Relaxed structures from a DFT study of P substituting for Sc at the Σ11 (113)[1-10] symmetric tilt grain boundary in L12 Al3Sc

They can include metastable forms and reference structures, such as a clean host or a free molecule. Learned potentials proposed many of the starting structures, and made any amorphous part.

A bicrystal and its third vector (Al132PSc43), relaxed in r2SCAN:
176
Lattice="11.5587 0 0.0123 -2.8897 9.5839 -0.0107 0.0295 -0.0219 27.6383" pbc="T T T"
Al 4.334 4.71 0
Al 5.811 9.572 0
Al 8.637 9.568 0
Al -0.011 2.577 1.339
Al 2.896 2.578 1.354
Al 5.768 2.578 1.355
Al 8.676 2.578 1.353
Al 1.443 7.408 1.376
Al 7.221 7.407 1.386
Sc -1.446 7.401 1.458
Sc 4.331 7.399 1.471
Al 0.008 5.195 2.539
Sc 4.333 0.416 2.612
Sc 10.111 0.416 2.614
Al 1.442 0.47 2.557
Al 7.222 0.47 2.563
Al 2.878 5.196 2.558
Al 5.786 5.194 2.557
Al 8.656 5.195 2.552
Sc 1.441 3.054 3.835
Al 4.331 3.051 3.812
Sc 7.221 3.052 3.842
Al 10.111 3.052 3.808
Al 8.667 7.849 3.848
Al 0 7.852 3.841
Al 2.888 7.85 3.855
Al 5.776 7.848 3.852
Sc -1.447 5.663 5.017
Al 1.443 5.67 5.042
Sc 4.334 5.663 5.05
Al 7.224 5.67 5.047
Al -0.003 0.877 5.05
Al 2.888 0.88 5.067
Al 5.78 0.879 5.075
Al 8.663 0.877 5.069
Al -0.004 3.496 6.293
Al 2.885 3.491 6.307
Al 5.778 3.491 6.316
Al 8.669 3.495 6.311
Al -1.446 8.271 6.29
Sc 1.446 8.294 6.311
Al 4.332 8.283 6.316
Sc 7.219 8.285 6.304
Sc 1.436 1.302 7.522
Sc 7.216 1.314 7.549
Al 10.106 1.316 7.532
Al 0.004 6.089 7.515
Al 2.894 6.097 7.541
Al 5.781 6.099 7.542
Al 8.674 6.093 7.527
Al 4.32 1.318 7.553
Al -0.012 8.716 8.744
Al 1.46 3.903 8.789
Sc 4.336 3.937 8.793
Al 7.226 3.93 8.809
Sc 10.118 3.92 8.813
Al 2.877 8.732 8.799
Al 5.765 8.718 8.783
Al 8.662 8.711 8.751
Al 0.014 1.732 9.969
Al 2.898 1.74 10.04
Al 8.656 1.742 10.002
Al 5.73 1.816 10.049
Al -1.424 6.524 10.001
Sc 1.47 6.514 9.982
Al 4.353 6.516 10.043
Sc 7.243 6.549 9.994
Sc -1.491 9.13 11.179
Al 1.337 9.064 11.184
Al 2.964 4.286 11.329
Al 0.064 4.356 11.262
Al 5.779 4.373 11.325
Al 8.677 4.402 11.279
Al 7.219 9.118 11.261
Sc 4.31 9.176 11.262
Sc 10.154 2.171 12.362
P 5.101 1.256 12.49
Al 1.588 2.111 12.459
Al 7.299 2.263 12.493
Al 2.905 6.942 12.474
Al 0.006 6.962 12.451
Al 5.798 7.008 12.465
Al 8.688 6.994 12.47
Al 0.04 -0.007 13.821
Al 8.755 -0.006 13.846
Sc 1.465 4.698 13.819
Al -1.405 4.83 13.803
Sc 7.29 4.77 13.843
Al 4.385 4.931 13.795
Al -0.119 9.445 13.783
Al 3.2 9.257 13.954
Sc 4.425 2.121 14.94
Al 1.5 2.119 15.169
Al 7.335 2.165 15.234
Al 0.038 6.948 15.159
Al 2.956 6.898 15.208
Al 5.82 6.997 15.172
Al 8.733 6.977 15.174
Sc 10.2 2.166 15.303
Al 2.96 4.303 16.319
Al 5.816 4.33 16.319
Al 1.503 9.101 16.297
Al 0.079 4.347 16.358
Al 8.722 4.358 16.373
Sc -1.396 9.119 16.416
Al 7.288 9.085 16.382
Sc 4.413 9.129 16.463
Al 0.072 1.7 17.648
Al 2.979 1.703 17.574
Al 5.816 1.711 17.59
Al -1.388 6.497 17.617
Sc 1.505 6.498 17.621
Al 4.392 6.48 17.618
Sc 7.273 6.49 17.637
Al 8.733 1.71 17.664
Al 1.513 3.874 18.838
Sc 4.395 3.884 18.835
Al 7.278 3.872 18.838
Sc 10.178 3.881 18.842
Al 0.066 8.678 18.847
Al 2.936 8.681 18.863
Al 5.848 8.672 18.881
Al 8.728 8.667 18.877
Sc 1.513 1.268 20.091
Al 4.395 1.277 20.086
Sc 7.278 1.266 20.094
Al 10.177 1.273 20.119
Al 5.839 6.045 20.105
Al 0.061 6.054 20.094
Al 2.949 6.05 20.1
Al 8.729 6.051 20.107
Al 5.839 3.448 21.328
Al 0.063 3.453 21.321
Al 2.949 3.45 21.325
Al 8.728 3.452 21.331
Al -1.383 8.234 21.312
Sc 1.505 8.245 21.312
Al 4.393 8.233 21.325
Sc 7.284 8.237 21.336
Al 0.064 0.834 22.557
Al 2.946 0.835 22.566
Al 5.842 0.834 22.566
Al 8.724 0.833 22.57
Sc -1.385 5.621 22.586
Al 1.504 5.627 22.573
Sc 4.394 5.619 22.592
Al 7.284 5.623 22.589
Sc 1.505 3.01 23.798
Al 4.395 3.009 23.824
Sc 7.283 3.008 23.8
Al 10.173 3.009 23.828
Al 0.061 7.806 23.771
Al 2.948 7.804 23.783
Al 5.838 7.804 23.786
Al 8.729 7.806 23.787
Sc 4.393 0.374 25.022
Sc 10.172 0.372 25.023
Al 1.504 0.427 25.077
Al 7.282 0.425 25.077
Al 5.848 5.149 25.082
Al 0.069 5.151 25.071
Al 2.939 5.151 25.08
Al 8.72 5.15 25.084
Sc -1.383 7.359 26.153
Al 1.505 7.366 26.238
Sc 4.393 7.356 26.167
Al 0.051 2.534 26.27
Al 2.958 2.535 26.283
Al 5.828 2.535 26.283
Al 8.738 2.534 26.282
Al 7.284 7.364 26.253
Al 10.142 4.687 27.635
Sc 1.475 4.818 27.626
Sc 7.251 4.816 27.638
Al 0.06 9.548 27.625
Al 2.885 9.546 27.626
